Relaxed point defects in ZrTi2O6 (Pbcn)

Each is one defect in a periodic cell, named by the atoms that it adds and removes. Nearby atoms may have rearranged, and its site needn't be the most stable one. Unless it was free, the lattice is the bulk crystal's, which may come from another functional.

One interstitial Ti atom (O96Ti33Zr16, charge +4), loosely relaxed in r2SCAN:
145
Lattice="0 -10.6646 0 0 -5.3323 10.0012 -14.2344 0 0" pbc="T T T"
O -13.009 -8.385 0.147
O -13.029 -3.043 0.149
O -8.346 -0.39 0.141
O -8.345 -5.705 0.182
O -5.971 -2.229 0.222
O -1.144 -10.21 0.32
O -5.971 -7.552 0.345
O -1.139 -4.88 0.312
O -10.503 -10.024 0.74
O -10.843 -7.361 0.74
O -10.863 -2.027 0.73
O -10.522 -4.689 0.76
Ti -2.359 -8.963 0.896
Ti -2.371 -3.64 0.882
Ti -4.739 -1.029 0.893
Ti -4.72 -6.36 0.979
Zr -14.227 -6.585 1.248
Zr -7.193 -3.927 1.219
Zr -14.231 -1.262 1.233
Zr -7.166 -9.249 1.261
Ti -11.817 -8.984 1.55
Ti -9.572 -0.999 1.548
Ti -9.547 -6.327 1.572
Ti -11.862 -3.662 1.579
O -3.701 -10.012 1.732
O -3.716 -4.661 1.705
O -3.421 -7.362 1.826
O -3.434 -2.015 1.76
O -13.039 -10.265 2.123
O -8.303 -7.595 2.144
O -8.341 -2.293 2.102
O -13.085 -4.916 2.158
O -1.248 -3.046 2.342
O -5.863 -11.095 2.432
O -1.246 -8.379 2.379
O -5.845 -5.734 2.42
O -13.013 -7.671 2.647
O -8.337 -10.366 2.656
O -8.33 -5.021 2.668
O -13.02 -2.336 2.65
O -1.138 -11.119 2.802
O -5.984 -8.506 2.842
O -1.16 -5.791 2.829
O -6.008 -3.116 2.755
O -10.493 -11.376 3.243
O -10.856 -8.7 3.236
O -10.853 -3.378 3.234
Ti -4.695 -9.762 3.284
O -10.506 -6.038 3.25
Ti -4.676 -4.264 3.308
Ti -2.419 -12.325 3.384
Ti -2.395 -6.988 3.433
Zr -7.25 -12.169 3.669
Zr -14.138 -9.453 3.653
Zr -7.198 -6.751 3.672
Zr -14.224 -4.093 3.722
Ti -9.563 -9.728 4.037
Ti -11.829 -12.405 4.069
Ti -11.847 -7.039 4.089
Ti -9.549 -4.395 4.072
O -3.742 -11.297 4.243
O -3.679 -5.897 4.236
O -3.402 -3.277 4.248
O -3.504 -8.662 4.409
O -13.011 -11.132 4.646
O -8.314 -8.438 4.621
O -8.326 -3.108 4.639
O -13.08 -5.791 4.656
O -1.217 -12.928 4.836
O -1.256 -7.641 4.886
O -5.816 -4.698 4.902
O -5.749 -9.982 5.126
O -13.002 -8.386 5.138
O -8.31 -11.027 5.17
O -8.305 -5.686 5.163
O -13.012 -3.049 5.157
O -6.035 -12.747 5.282
O -1.031 -10.279 5.26
O -5.909 -7.296 5.257
O -1.144 -4.858 5.321
O -10.846 -12.695 5.741
O -10.836 -7.344 5.744
O -10.502 -4.688 5.745
O -10.447 -9.993 5.767
Ti -4.733 -11.669 5.934
Ti -2.103 -9.063 5.929
Ti -4.655 -5.777 5.899
Ti -2.309 -3.55 5.869
Ti -4.739 -8.497 5.96
Zr -14.152 -11.935 6.238
Zr -7.477 -9.311 6.26
Zr -14.207 -6.55 6.256
Zr -7.217 -3.856 6.256
Ti -9.567 -11.689 6.59
Ti -11.828 -8.989 6.572
Ti -9.542 -6.303 6.567
Ti -11.833 -3.671 6.587
O -3.502 -7.274 6.698
O -3.369 -12.622 6.75
O -3.641 -9.933 6.761
O -3.638 -4.554 6.842
O -8.304 -12.913 7.168
O -13.052 -10.246 7.157
O -8.274 -7.573 7.162
O -13.078 -4.907 7.161
O -1.199 -13.69 7.349
O -1.214 -8.365 7.379
O -5.839 -5.705 7.4
O -5.753 -11.203 7.485
O -5.866 -8.609 7.55
O -13 -7.654 7.634
O -12.986 -12.992 7.653
O -8.346 -10.395 7.718
O -8.34 -4.992 7.66
O -6.005 -13.812 7.822
O -1.143 -11.106 7.783
O -1.172 -5.795 7.811
O -10.836 -14.02 8.239
O -10.529 -11.353 8.241
O -10.844 -8.693 8.244
O -10.511 -6.021 8.231
Ti -2.364 -12.353 8.393
Ti -2.422 -6.995 8.443
Ti -4.763 -14.968 8.515
Ti -4.684 -9.846 8.561
Zr -14.221 -14.777 8.747
Zr -7.172 -6.726 8.741
Zr -7.141 -12.132 8.76
Zr -14.179 -9.465 8.753
Ti -9.526 -15.03 9.075
Ti -11.836 -12.379 9.085
Ti -9.568 -9.712 9.12
Ti -11.841 -7.029 9.064
O -3.41 -8.663 9.214
O -3.403 -13.966 9.279
O -3.677 -11.343 9.306
O -3.725 -5.989 9.269
O -8.275 -8.467 9.61
O -13.09 -5.8 9.641
O -8.279 -13.799 9.664
O -13.076 -11.133 9.664
O -5.884 -15.607 9.923
O -1.228 -12.953 9.859
O -5.891 -10.286 9.901
O -1.276 -7.592 9.858

One interstitial Ti atom (O96Ti33Zr16, charge +5, atomic moments summing to 0.9 μB), loosely relaxed in r2SCAN:
145
Lattice="0 -10.6646 0 0 -5.3323 10.0012 -14.2344 0 0" pbc="T T T"
O -13.009 -8.371 0.144
O -13.032 -3.032 0.149
O -8.345 -0.371 0.147
O -8.353 -5.681 0.199
O -5.972 -2.217 0.21
O -1.143 -10.208 0.318
O -1.135 -4.88 0.309
O -5.99 -7.55 0.359
O -10.507 -10.017 0.737
O -10.842 -7.349 0.737
O -10.865 -2.019 0.727
O -10.523 -4.68 0.752
Ti -2.345 -8.961 0.912
Ti -2.366 -3.652 0.896
Ti -4.741 -1.031 0.898
Ti -4.732 -6.369 0.993
Zr -14.219 -6.58 1.247
Zr -7.188 -3.914 1.21
Zr -14.22 -1.255 1.227
Zr -7.166 -9.244 1.268
Ti -11.823 -8.976 1.543
Ti -9.576 -0.995 1.547
Ti -9.56 -6.317 1.589
Ti -11.863 -3.657 1.574
O -3.704 -10.01 1.727
O -3.713 -4.668 1.715
O -3.424 -7.368 1.834
O -3.431 -2.017 1.751
O -13.04 -10.259 2.118
O -8.302 -7.58 2.136
O -8.339 -2.282 2.1
O -13.084 -4.914 2.155
O -1.246 -3.05 2.343
O -5.866 -11.089 2.422
O -1.248 -8.383 2.387
O -5.842 -5.738 2.428
O -13.018 -7.668 2.648
O -8.34 -10.361 2.658
O -8.328 -5.009 2.672
O -6.005 -3.111 2.749
O -13.024 -2.335 2.651
O -1.136 -11.123 2.799
O -1.161 -5.792 2.828
O -5.992 -8.5 2.859
O -10.499 -11.369 3.238
O -10.867 -8.691 3.232
O -10.855 -3.37 3.229
Ti -4.698 -9.754 3.273
O -10.507 -6.028 3.258
Ti -4.683 -4.262 3.311
Ti -2.394 -12.345 3.368
Ti -2.394 -6.987 3.433
Zr -7.247 -12.156 3.665
Zr -14.133 -9.45 3.654
Zr -7.202 -6.74 3.679
Zr -14.217 -4.096 3.727
Ti -9.583 -9.727 4.023
Ti -11.831 -12.404 4.063
Ti -11.85 -7.036 4.09
Ti -9.553 -4.386 4.066
O -3.733 -11.302 4.218
O -3.687 -5.907 4.25
O -3.407 -3.277 4.254
O -3.524 -8.676 4.423
O -13.009 -11.122 4.643
O -8.343 -8.414 4.597
O -8.329 -3.094 4.638
O -13.079 -5.785 4.654
O -1.213 -12.938 4.833
O -1.268 -7.647 4.89
O -5.827 -4.717 4.895
O -5.767 -10.03 5.133
O -13.007 -8.377 5.141
O -8.317 -11.016 5.163
O -8.304 -5.661 5.169
O -13.011 -3.041 5.158
O -6.028 -12.769 5.266
O -1.035 -10.281 5.259
O -5.936 -7.322 5.299
O -1.141 -4.868 5.318
O -10.847 -12.685 5.738
O -10.84 -7.33 5.747
O -10.501 -4.676 5.744
Ti -4.679 -11.715 5.845
O -10.427 -9.975 5.775
Ti -2.112 -9.069 5.93
Ti -4.666 -5.793 5.898
Ti -2.309 -3.567 5.864
Ti -4.756 -8.544 5.973
Zr -14.145 -11.937 6.23
Zr -7.503 -9.284 6.23
Zr -14.206 -6.556 6.249
Zr -7.217 -3.847 6.236
Ti -9.563 -11.687 6.581
Ti -11.826 -8.981 6.571
Ti -9.547 -6.286 6.564
Ti -11.836 -3.665 6.584
O -3.358 -12.631 6.74
O -3.543 -7.299 6.716
O -3.648 -9.972 6.763
O -3.636 -4.571 6.84
O -8.302 -12.915 7.169
O -13.047 -10.244 7.151
O -8.275 -7.556 7.16
O -13.077 -4.908 7.156
O -1.2 -13.697 7.351
O -1.224 -8.37 7.382
O -5.861 -5.671 7.411
O -5.718 -11.339 7.513
O -5.881 -8.749 7.554
O -13.004 -7.656 7.638
O -12.987 -12.988 7.653
O -8.313 -10.399 7.721
O -8.341 -4.97 7.662
O -5.959 -13.748 7.816
O -1.136 -11.107 7.78
O -1.172 -5.796 7.809
O -10.838 -14.01 8.237
O -10.512 -11.347 8.239
O -10.843 -8.684 8.242
O -10.506 -6.01 8.234
Ti -2.333 -12.362 8.388
Ti -2.408 -6.997 8.437
Ti -4.702 -15.004 8.53
Ti -4.622 -9.873 8.599
Zr -14.213 -14.773 8.746
Zr -14.176 -9.46 8.749
Zr -7.213 -12.137 8.814
Zr -7.189 -6.707 8.751
Ti -9.543 -15.026 9.071
Ti -11.833 -12.365 9.08
Ti -9.567 -9.702 9.113
Ti -11.839 -7.023 9.061
O -3.409 -8.662 9.228
O -3.398 -13.969 9.278
O -3.661 -11.365 9.315
O -3.723 -5.987 9.267
O -8.282 -8.452 9.608
O -13.086 -5.791 9.636
O -8.291 -13.787 9.67
O -13.071 -11.119 9.66
O -5.879 -15.589 9.913
O -1.225 -12.953 9.863
O -5.88 -10.29 9.906
O -1.279 -7.592 9.859

One interstitial Ti atom (O96Ti33Zr16, charge +3, atomic moments summing to 0.9 μB), loosely relaxed in r2SCAN:
145
Lattice="0 -10.6646 0 0 -5.3323 10.0012 -14.2344 0 0" pbc="T T T"
O -13.008 -8.382 0.144
O -13.025 -3.043 0.147
O -8.348 -0.392 0.139
O -8.351 -5.709 0.179
O -5.971 -2.233 0.23
O -1.145 -10.209 0.322
O -5.97 -7.561 0.345
O -1.139 -4.879 0.316
O -10.505 -10.018 0.745
O -10.844 -7.354 0.743
O -10.858 -2.02 0.736
O -10.521 -4.683 0.762
Ti -2.371 -8.967 0.898
Ti -2.378 -3.637 0.882
Ti -4.73 -1.028 0.885
Ti -4.724 -6.352 0.971
Zr -14.228 -6.581 1.248
Zr -7.18 -3.931 1.214
Zr -0.003 -1.257 1.233
Zr -7.157 -9.251 1.261
Ti -11.826 -8.981 1.559
Ti -9.543 -6.329 1.579
Ti -11.86 -3.657 1.583
Ti -9.567 -0.992 1.554
O -3.706 -10.018 1.721
O -3.72 -4.656 1.709
O -3.414 -7.357 1.806
O -3.427 -2.013 1.759
O -13.05 -10.252 2.133
O -8.297 -7.589 2.147
O -8.335 -2.285 2.108
O -13.085 -4.907 2.161
O -1.245 -3.043 2.341
O -5.869 -11.095 2.409
O -1.244 -8.378 2.369
O -5.846 -5.737 2.421
O -13.013 -7.659 2.648
O -13.018 -2.325 2.649
O -8.339 -10.36 2.657
O -8.329 -5.016 2.667
O -1.144 -11.118 2.802
O -5.986 -8.509 2.842
O -1.16 -5.786 2.821
O -6.007 -3.118 2.759
O -10.498 -11.369 3.246
O -10.853 -8.695 3.237
O -10.854 -3.372 3.24
Ti -4.697 -9.763 3.295
O -10.504 -6.033 3.254
Ti -4.682 -4.274 3.324
Ti -2.416 -12.328 3.393
Ti -2.396 -6.993 3.42
Zr -7.239 -12.158 3.672
Zr -14.161 -9.448 3.676
Zr -7.178 -6.759 3.694
Zr -14.23 -4.089 3.726
Ti -9.56 -9.722 4.047
Ti -11.835 -12.395 4.074
Ti -11.846 -7.037 4.091
Ti -9.545 -4.39 4.074
O -3.745 -11.311 4.245
O -3.673 -5.904 4.23
O -3.4 -3.284 4.249
O -3.481 -8.666 4.352
O -8.317 -8.433 4.625
O -8.323 -3.105 4.639
O -13.028 -11.126 4.65
O -13.075 -5.787 4.66
O -1.22 -12.936 4.837
O -1.223 -7.619 4.862
O -5.815 -4.711 4.901
O -5.761 -10.026 5.097
O -12.993 -8.386 5.138
O -8.314 -11.022 5.17
O -8.308 -5.681 5.164
O -13.012 -3.045 5.155
O -6.036 -12.768 5.282
O -1.071 -10.26 5.266
O -5.905 -7.306 5.258
O -1.138 -4.863 5.32
O -10.845 -12.682 5.744
O -10.834 -7.335 5.748
O -10.505 -4.677 5.749
O -10.454 -9.989 5.767
Ti -4.73 -11.695 5.937
Ti -2.161 -8.998 5.91
Ti -4.671 -5.857 5.89
Ti -2.324 -3.575 5.877
Ti -4.709 -8.588 5.961
Zr -14.181 -11.917 6.235
Zr -7.441 -9.288 6.259
Zr -14.21 -6.547 6.261
Zr -7.204 -3.861 6.251
Ti -9.557 -11.68 6.59
Ti -11.827 -8.981 6.579
Ti -9.541 -6.293 6.571
Ti -11.835 -3.655 6.59
O -3.48 -7.272 6.699
O -3.373 -12.647 6.755
O -3.627 -9.994 6.795
O -3.655 -4.572 6.82
O -8.299 -12.908 7.168
O -13.059 -10.231 7.16
O -8.283 -7.564 7.166
O -13.078 -4.895 7.164
O -1.201 -13.691 7.347
O -1.199 -8.35 7.371
O -5.85 -5.712 7.399
O -5.767 -11.209 7.473
O -12.989 -12.974 7.648
O -5.88 -8.611 7.586
O -12.988 -7.639 7.634
O -8.344 -10.38 7.71
O -8.344 -4.982 7.661
O -6.001 -13.816 7.821
O -1.138 -11.111 7.801
O -1.171 -5.786 7.815
O -10.838 -14.014 8.243
O -10.527 -11.349 8.242
O -10.513 -6.014 8.236
O -10.841 -8.689 8.252
Ti -2.368 -12.354 8.399
Ti -2.422 -7.01 8.418
Ti -4.751 -14.985 8.491
Ti -4.677 -9.844 8.534
Zr -14.227 -14.773 8.748
Zr -7.162 -6.737 8.737
Zr -7.136 -12.128 8.764
Zr -14.197 -9.451 8.751
Ti -9.528 -15.027 9.078
Ti -11.839 -12.371 9.086
Ti -9.564 -9.712 9.12
Ti -11.839 -7.025 9.071
O -3.399 -8.668 9.215
O -3.398 -13.982 9.269
O -3.677 -11.356 9.316
O -3.725 -5.997 9.26
O -8.274 -8.47 9.616
O -13.088 -5.797 9.648
O -8.278 -13.799 9.667
O -13.077 -11.126 9.666
O -5.884 -15.614 9.91
O -1.225 -12.957 9.856
O -5.894 -10.303 9.898
O -1.268 -7.597 9.856

O in place of one Zr atom (O97Ti32Zr15, charge +2, atomic moments summing to 3.5 μB), loosely relaxed in r2SCAN:
144
Lattice="0 -10.6646 0 0 -5.3323 10.0012 -14.2344 0 0" pbc="T T T"
O -8.376 -0.382 0.147
O -12.99 -8.378 0.167
O -8.327 -5.701 0.157
O -13.029 -3.041 0.168
O -1.15 -10.198 0.345
O -5.933 -7.564 0.333
O -1.169 -4.882 0.276
O -5.99 -2.223 0.321
O -10.784 -7.325 0.743
O -10.542 -9.978 0.779
Ti -2.455 -9.014 0.842
O -10.51 -4.674 0.763
O -10.855 -1.989 0.785
Ti -4.7 -6.313 0.917
Ti -2.439 -3.662 0.879
Ti -4.73 -0.993 0.896
Zr -0.048 -6.52 1.22
Zr -7.096 -3.896 1.237
Zr -7.102 -9.25 1.263
Zr -0.105 -1.32 1.26
Ti -11.866 -3.664 1.545
Ti -11.726 -8.78 1.566
Ti -9.451 -6.275 1.615
Ti -9.512 -0.971 1.588
O -3.753 -10 1.711
O -3.301 -7.343 1.739
O -3.723 -4.691 1.74
O -3.453 -2.042 1.717
O -1.285 -8.176 2.187
O -8.254 -7.549 2.177
O -13.106 -4.856 2.151
O -8.278 -2.207 2.18
O -5.906 -11.028 2.331
O -5.874 -5.728 2.344
O -1.246 -3.065 2.297
O -13.003 -10.3 2.36
O -12.928 -7.472 2.536
O -1.284 -11.184 2.712
O -8.365 -10.277 2.653
O -8.317 -4.963 2.658
O -13.014 -2.31 2.679
O -5.942 -8.448 2.837
O -1.154 -5.735 2.847
O -5.968 -3.122 2.827
O -10.807 -3.376 3.239
O -10.506 -11.339 3.282
O -10.864 -8.652 3.275
O -10.492 -5.993 3.255
Ti -2.425 -12.369 3.367
Ti -4.701 -9.707 3.404
Ti -4.727 -4.369 3.398
Ti -2.334 -7 3.513
O -13.473 -10.082 3.622
Zr -7.114 -12.083 3.748
Zr -7.086 -6.775 3.765
Zr -0.029 -4.059 3.754
Ti -11.647 -12.567 4.014
Ti -11.903 -6.941 4.003
Ti -9.528 -9.675 4.104
Ti -9.457 -4.418 4.135
O -3.767 -11.356 4.22
O -3.339 -8.704 4.217
O -3.738 -6.025 4.245
O -3.413 -3.374 4.246
O -13.034 -11.023 4.489
O -8.282 -8.443 4.676
O -13.088 -5.682 4.665
O -8.276 -3.125 4.679
O -1.207 -12.994 4.78
O -5.904 -10.292 4.833
O -5.91 -4.976 4.834
O -1.288 -7.533 4.971
O -8.355 -11.029 5.156
O -8.37 -5.727 5.161
O -13.003 -2.943 5.187
O -5.978 -12.88 5.333
O -12.933 -8.139 5.307
O -5.962 -7.564 5.341
O -1.16 -4.869 5.346
O -1.283 -10.437 5.639
O -10.832 -12.642 5.751
O -10.521 -9.98 5.765
O -10.936 -7.317 5.765
O -10.523 -4.654 5.764
Ti -4.727 -11.625 5.884
Ti -2.409 -8.944 5.892
Ti -4.722 -6.306 5.903
Ti -2.427 -3.65 5.882
Zr -0.045 -12.015 6.274
Zr -7.123 -9.243 6.25
Zr -14.215 -6.518 6.281
Zr -7.109 -3.904 6.257
Ti -9.493 -11.627 6.613
Ti -9.566 -6.3 6.629
Ti -11.821 -3.629 6.622
O -3.397 -12.653 6.725
O -3.772 -9.961 6.719
Ti -11.787 -8.991 6.687
O -3.737 -4.668 6.739
O -3.433 -7.343 6.755
O -13.084 -10.231 7.098
O -8.267 -12.875 7.181
O -8.318 -7.545 7.173
O -13.066 -4.867 7.211
O -1.197 -13.66 7.278
O -5.904 -11.04 7.342
O -5.914 -5.697 7.333
O -1.251 -8.362 7.361
O -8.382 -4.959 7.647
O -13.004 -12.96 7.689
O -8.358 -10.284 7.658
O -5.963 -13.781 7.831
O -1.18 -11.076 7.782
O -6.002 -8.45 7.842
O -13.041 -7.635 7.754
O -1.166 -5.755 7.859
O -10.824 -13.983 8.254
O -10.527 -11.318 8.253
O -10.842 -8.661 8.304
O -10.547 -5.992 8.277
Ti -4.755 -15.059 8.391
Ti -2.471 -12.39 8.396
Ti -4.727 -9.681 8.378
Ti -2.416 -7.016 8.387
Zr -14.232 -9.39 8.719
Zr -7.14 -6.764 8.747
Zr -0.011 -14.727 8.769
Zr -7.09 -12.096 8.76
Ti -9.52 -15.012 9.112
Ti -11.838 -12.332 9.084
Ti -9.514 -9.694 9.116
O -3.402 -14.001 9.201
O -3.719 -11.335 9.234
O -3.421 -8.666 9.231
Ti -11.872 -6.976 9.151
O -3.729 -5.994 9.246
O -13.075 -11.093 9.64
O -8.26 -13.791 9.682
O -1.201 -12.97 9.731
O -8.28 -8.448 9.681
O -5.921 -15.64 9.826
O -1.259 -7.629 9.832
O -13.091 -5.752 9.798
O -5.869 -10.315 9.855

O in place of one Zr atom (O97Ti32Zr15, charge +4, atomic moments summing to 1.7 μB), loosely relaxed in r2SCAN:
144
Lattice="0 -10.6646 0 0 -5.3323 10.0012 -14.2344 0 0" pbc="T T T"
O -8.318 -0.371 0.142
O -13.012 -8.308 0.156
O -8.355 -5.702 0.157
O -1.174 -4.88 0.24
O -13.04 -2.961 0.228
O -5.961 -7.557 0.331
O -5.958 -2.206 0.323
O -1.124 -10.24 0.414
O -10.798 -7.341 0.729
O -10.387 -9.908 0.773
O -10.529 -4.678 0.761
O -10.813 -1.997 0.766
Ti -4.712 -6.329 0.919
Ti -2.441 -3.667 0.856
Ti -4.719 -0.963 0.887
Ti -2.356 -8.933 0.957
Zr -0.054 -6.548 1.24
Zr -7.096 -3.881 1.241
Zr -0.07 -1.429 1.212
O -12.796 -10.608 1.29
Zr -7.106 -9.237 1.25
Ti -11.741 -8.842 1.54
Ti -9.489 -6.289 1.624
Ti -11.837 -3.669 1.579
Ti -9.467 -0.934 1.574
O -3.737 -4.652 1.719
O -3.361 -1.97 1.742
O -3.665 -9.998 1.754
O -3.455 -7.336 1.76
O -13.099 -4.854 2.145
O -1.206 -8.17 2.219
O -8.28 -7.561 2.17
O -8.267 -2.199 2.175
O -5.862 -11.027 2.339
O -5.899 -5.718 2.341
O -1.215 -2.962 2.285
O -12.882 -7.488 2.51
O -8.331 -4.963 2.65
O -8.344 -10.298 2.673
O -13.022 -2.303 2.72
O -5.954 -8.449 2.832
O -1.167 -5.691 2.842
O -5.95 -3.124 2.834
O -0.898 -11.01 3.035
O -10.564 -11.322 3.242
O -10.907 -8.706 3.263
O -10.499 -5.994 3.261
O -10.813 -3.352 3.259
Ti -4.691 -9.678 3.375
Ti -2.281 -7.064 3.414
Ti -4.774 -4.447 3.369
Ti -2.579 -1.884 3.483
O -14.161 -10.29 3.675
Zr -7.113 -6.796 3.749
Zr -7.103 -12.073 3.75
Zr -0.006 -4.077 3.752
Ti -11.655 -12.545 4.019
Ti -11.904 -6.969 3.992
Ti -9.536 -9.687 4.102
Ti -9.441 -4.409 4.13
O -3.319 -8.715 4.244
O -3.729 -6.02 4.221
O -3.422 -3.358 4.238
O -3.671 -11.324 4.252
O -13.346 -11.004 4.497
O -8.3 -8.444 4.67
O -13.082 -5.697 4.663
O -8.265 -3.123 4.675
O -1.224 -13.002 4.791
O -5.888 -10.302 4.814
O -5.913 -4.978 4.84
O -1.293 -7.533 4.973
O -8.363 -5.728 5.146
O -8.37 -11.032 5.152
O -13.02 -2.968 5.214
O -5.958 -12.867 5.329
O -12.945 -8.138 5.326
O -5.962 -7.565 5.325
O -1.138 -4.867 5.364
O -10.868 -12.637 5.756
O -10.551 -10.002 5.751
O -10.913 -7.342 5.763
Ti -4.72 -6.292 5.841
O -10.514 -4.657 5.763
Ti -4.758 -11.594 5.921
Ti -2.404 -3.68 5.922
Ti -2.487 -8.848 5.957
O -1.433 -10.612 6.21
Zr -7.119 -9.24 6.235
Zr -14.197 -12.127 6.284
Zr -14.22 -6.524 6.287
Zr -7.103 -3.891 6.269
Ti -9.502 -11.642 6.613
Ti -11.809 -9.019 6.648
Ti -9.538 -6.309 6.586
Ti -11.806 -3.668 6.648
O -3.425 -12.668 6.734
O -3.844 -9.91 6.728
O -3.713 -4.686 6.734
O -3.421 -7.341 6.761
O -13.117 -10.24 7.081
O -8.271 -12.881 7.173
O -8.315 -7.552 7.162
O -1.207 -13.638 7.288
O -5.922 -11.028 7.34
O -1.218 -8.311 7.349
O -5.888 -5.69 7.328
O -13.071 -4.871 7.275
O -1.304 -10.946 7.641
O -8.36 -10.284 7.644
O -8.349 -4.974 7.637
O -13.012 -12.978 7.716
O -5.951 -13.772 7.829
O -6.014 -8.429 7.828
O -13.022 -7.616 7.806
O -1.158 -5.718 7.881
O -10.817 -13.972 8.249
O -10.528 -11.309 8.247
O -10.834 -8.671 8.299
O -10.515 -5.98 8.262
Ti -4.755 -15.058 8.392
Ti -2.597 -12.469 8.43
Ti -4.762 -9.648 8.411
Ti -2.405 -6.978 8.395
Zr -14.212 -9.342 8.743
Zr -7.122 -6.758 8.72
Zr -0.054 -14.683 8.791
Zr -7.094 -12.092 8.768
Ti -9.488 -14.979 9.092
Ti -11.841 -12.302 9.11
Ti -9.457 -9.73 9.12
Ti -11.669 -7.116 9.086
O -3.401 -14.002 9.226
O -3.744 -11.313 9.229
O -3.421 -8.64 9.247
O -3.719 -5.986 9.242
O -13.091 -11.048 9.619
O -8.23 -13.77 9.656
O -1.216 -12.936 9.716
O -8.275 -8.443 9.672
O -5.878 -15.619 9.847
O -5.917 -10.295 9.836
O -1.225 -7.653 9.784
O -12.93 -5.604 9.862

O in place of one Zr atom (O97Ti32Zr15, charge -2), loosely relaxed in r2SCAN:
144
Lattice="0 -10.6646 0 0 -5.3323 10.0012 -14.2344 0 0" pbc="T T T"
O -12.981 -8.428 0.154
O -8.359 -5.702 0.161
O -13.014 -3.062 0.155
O -8.357 -0.373 0.157
O -1.159 -10.207 0.303
O -5.981 -7.55 0.327
O -1.17 -4.896 0.328
O -5.984 -2.208 0.324
O -10.795 -7.347 0.748
O -10.52 -9.971 0.786
O -10.53 -4.669 0.771
O -10.853 -1.988 0.793
Ti -4.71 -6.314 0.9
Ti -2.427 -3.655 0.886
Ti -4.708 -0.966 0.891
Ti -2.354 -8.946 0.95
Zr -7.106 -3.905 1.231
Zr -7.115 -9.238 1.255
Zr -0.066 -6.572 1.294
Zr -0.082 -1.282 1.272
Ti -11.791 -8.862 1.621
Ti -9.52 -6.288 1.636
Ti -11.884 -3.663 1.575
Ti -9.511 -0.96 1.599
O -3.747 -9.996 1.704
O -3.464 -7.339 1.738
O -3.739 -4.677 1.722
O -3.461 -2.043 1.72
O -8.272 -7.538 2.184
O -13.131 -4.852 2.158
O -8.279 -2.201 2.181
O -5.912 -11.037 2.325
O -13.024 -10.338 2.26
O -1.22 -8.199 2.25
O -5.907 -5.712 2.329
O -1.255 -3.069 2.32
O -12.847 -7.442 2.521
O -1.321 -11.183 2.653
O -8.366 -10.271 2.657
O -8.346 -4.942 2.652
O -13.018 -2.328 2.665
O -5.975 -8.452 2.829
O -5.975 -3.128 2.827
O -1.168 -5.732 2.879
O -10.499 -11.344 3.283
O -10.851 -8.679 3.288
O -10.49 -6.007 3.291
O -10.833 -3.364 3.26
Ti -2.416 -12.353 3.368
Ti -4.704 -9.7 3.38
Ti -2.324 -7.083 3.426
Ti -4.717 -4.385 3.399
O -13.407 -10.012 3.612
Zr -7.11 -12.091 3.755
Zr -7.098 -6.765 3.756
Zr -0.023 -4.047 3.759
Ti -11.707 -12.497 4.052
Ti -9.527 -9.69 4.135
Ti -11.92 -7.033 4.113
Ti -9.493 -4.411 4.13
O -3.785 -11.361 4.208
O -3.364 -8.717 4.183
O -3.757 -6.034 4.211
O -3.413 -3.37 4.237
O -13.016 -11.105 4.518
O -8.267 -8.456 4.679
O -13.066 -5.681 4.651
O -8.271 -3.13 4.68
O -1.22 -12.975 4.787
O -5.91 -10.288 4.827
O -5.907 -4.957 4.835
O -1.381 -7.466 5.002
O -8.363 -11.046 5.159
O -8.349 -5.712 5.162
O -13.01 -2.96 5.185
O -5.975 -12.874 5.335
O -13.003 -8.131 5.294
O -5.966 -7.553 5.329
O -1.254 -10.373 5.432
O -1.128 -4.837 5.356
O -10.829 -12.65 5.758
O -10.528 -9.976 5.783
Ti -2.302 -9.034 5.827
O -10.757 -7.32 5.759
O -10.516 -4.64 5.787
Ti -4.709 -11.613 5.888
Ti -4.685 -6.31 5.881
Ti -2.409 -3.63 5.883
Zr -0.06 -11.858 6.212
Zr -14.204 -6.556 6.227
Zr -7.108 -9.233 6.256
Zr -7.1 -3.901 6.265
Ti -9.523 -11.612 6.626
Ti -11.865 -8.902 6.589
Ti -9.529 -6.298 6.626
Ti -11.846 -3.621 6.627
O -3.388 -12.646 6.715
O -3.758 -9.98 6.713
O -3.715 -4.657 6.731
O -3.456 -7.339 6.776
O -13.099 -10.2 7.118
O -8.274 -12.856 7.186
O -8.262 -7.529 7.183
O -13.074 -4.873 7.2
O -1.214 -13.68 7.308
O -5.918 -11.028 7.326
O -5.894 -5.691 7.328
O -1.257 -8.426 7.372
O -12.999 -12.933 7.659
O -8.37 -10.266 7.657
O -13.035 -7.618 7.735
O -8.349 -4.93 7.67
O -5.952 -13.77 7.831
O -5.977 -8.443 7.833
O -1.155 -5.801 7.832
O -1.126 -11.144 7.885
O -10.831 -13.997 8.26
O -10.53 -11.335 8.276
O -10.85 -8.658 8.278
O -10.522 -5.999 8.292
Ti -4.701 -15.023 8.406
Ti -2.407 -12.371 8.395
Ti -4.705 -9.694 8.363
Ti -2.413 -7.044 8.367
Zr -0.005 -9.436 8.732
Zr -7.102 -6.742 8.743
Zr -0.026 -14.751 8.768
Zr -7.114 -12.072 8.768
Ti -9.525 -15.013 9.118
Ti -11.861 -12.36 9.104
Ti -9.541 -9.68 9.111
Ti -11.849 -7.006 9.14
O -3.388 -14.005 9.233
O -3.734 -11.342 9.217
O -3.416 -8.681 9.236
O -3.733 -6.016 9.228
O -8.275 -13.778 9.684
O -13.091 -11.134 9.684
O -8.29 -8.443 9.682
O -5.905 -15.619 9.825
O -1.21 -12.988 9.796
O -5.909 -10.295 9.819
O -1.253 -7.641 9.841
O -13.084 -5.78 9.758
